Relaxed crystal structures

Ca3Al2N4 (P21/c), relaxed in r2SCAN:
{"group": "P2_1/c", "cell": {"a": 9.542, "b": 5.779, "c": 9.525, "beta": 111.7}, "sites": [["Ca", "4e", 0.0345, 0.1533, 0.1708], ["Ca", "4e", 0.3172, 0.6198, 0.8993], ["Ca", "4e", 0.4492, 0.0954, 0.8154], ["Al", "4e", 0.1191, 0.6107, 0.1086], ["Al", "4e", 0.2414, 0.1428, 0.9885], ["N", "4e", 0.1011, 0.1017, 0.4482], ["N", "4e", 0.1994, 0.0109, 0.7981], ["N", "4e", 0.2032, 0.5983, 0.6056], ["N", "4e", 0.4384, 0.2383, 0.5632]]}

Ca4TiN4 (P-1), relaxed in PBEsol:
{"group": "P-1", "cell": {"a": 5.936, "b": 5.968, "c": 8.886, "alpha": 71.73, "beta": 79.41, "gamma": 67.94}, "sites": [["Ca", "2i", 0.2742, 0.078, 0.1761], ["Ca", "2i", 0.7621, 0.2707, 0.0201], ["Ca", "2i", 0.2658, 0.5447, 0.3923], ["Ca", "2i", 0.7712, 0.0194, 0.4271], ["Ti", "2i", 0.7848, 0.6515, 0.2435], ["N", "2i", 0.6145, 0.6694, 0.0722], ["N", "2i", -0.012, 0.3226, 0.3638], ["N", "2i", 0.9832, -0.1355, 0.1958], ["N", "2i", 0.5303, 0.7911, 0.3908]]}

LiSr3NbN4 (Pnna), relaxed in r2SCAN:
{"group": "Pnna", "cell": {"a": 6.166, "b": 10.084, "c": 9.697}, "sites": [["Sr", "4c", 0.25, 0, 0.6093], ["Sr", "8e", 0.8733, 0.3372, 0.4321], ["Nb", "4c", 0.25, 0, 0.2732], ["Li", "4d", 0.3565, 0.25, 0.25], ["N", "8e", 0.4924, 0.0764, 0.1656], ["N", "8e", 0.133, 0.1391, 0.3909]]}

Li2CaTi2N4 (I41/acd), relaxed in r2SCAN:
{"group": "I4_1/acd", "origin": 2, "cell": {"a": 10.455, "c": 17.093}, "sites": [["Ca", "16f", 0.3987, 0.6487, 0.125], ["Li", "32g", 0.1512, 0.3897, 0.2846], ["Ti", "32g", 0.1028, 0.1343, 0.3077], ["N", "16e", 0.192, 0, 0.25], ["N", "16d", 0, 0.25, 0.242], ["N", "32g", 0.2019, 0.2433, 0.3727]]}

Li2Sr2MoN4 (P-1), relaxed in PBEsol:
{"group": "P-1", "cell": {"a": 6.565, "b": 6.063, "c": 9.246, "alpha": 72.24, "beta": 71.66, "gamma": 67.89}, "sites": [["Li", "2i", 0.198, 0.4663, 0.0328], ["Li", "2i", 0.8492, 0.1189, 0.0738], ["Sr", "2i", 0.2984, 0.5553, 0.339], ["Sr", "2i", 0.7752, 0.0265, 0.4167], ["Mo", "2i", 0.8176, 0.5647, 0.2789], ["N", "2i", 0.7096, 0.4093, 0.1843], ["N", "2i", 0.9821, 0.3158, 0.4111], ["N", "2i", 1.0097, 0.7495, 0.1487], ["N", "2i", 0.5738, 0.7468, 0.4051]]}

Na2BaTi2N4 (I41/acd), relaxed in r2SCAN:
{"group": "I4_1/acd", "origin": 2, "cell": {"a": 11.139, "c": 18.087}, "sites": [["Ba", "16f", 0.3818, 0.6318, 0.125], ["Na", "32g", 0.1676, 0.3965, 0.2128], ["Ti", "32g", 0.0637, 0.1275, 0.3119], ["N", "16e", 0.1304, 0, 0.25], ["N", "16d", 0, 0.25, 0.2459], ["N", "32g", 0.1882, 0.1873, 0.378]]}

K2BaTi2N4 (I41/acd), relaxed in PBEsol:
{"group": "I4_1/acd", "origin": 2, "cell": {"a": 11.795, "c": 17.773}, "sites": [["Ba", "16f", 0.3815, 0.6315, 0.125], ["K", "32g", 0.1726, 0.3906, 0.2205], ["Ti", "32g", 0.0535, 0.1288, 0.3117], ["N", "16e", 0.1047, 0, 0.25], ["N", "16d", 0, 0.25, 0.2438], ["N", "32g", 0.1737, 0.1843, 0.3754]]}

Ca3BeTiN4 (Pnna), relaxed in PBEsol:
{"group": "Pnna", "cell": {"a": 5.763, "b": 9.184, "c": 8.985}, "sites": [["Ca", "4c", 0.25, 0, 0.6113], ["Ca", "8e", 0.8719, 0.336, 0.4368], ["Ti", "4c", 0.25, 0, 0.2759], ["Be", "4d", 0.3537, 0.25, 0.25], ["N", "8e", 0.5027, 0.094, 0.1733], ["N", "8e", 0.1532, 0.158, 0.3935]]}

Ca3MgTiN4 (Pnna), relaxed in r2SCAN:
{"group": "Pnna", "cell": {"a": 5.752, "b": 10.105, "c": 9.201}, "sites": [["Ca", "4c", 0.25, 0, 0.5977], ["Ca", "8e", 0.8871, 0.3482, 0.4148], ["Ti", "4c", 0.25, 0, 0.2665], ["Mg", "4d", 0.3512, 0.25, 0.25], ["N", "8e", 0.4988, 0.0852, 0.1576], ["N", "8e", 0.1086, 0.137, 0.3789]]}
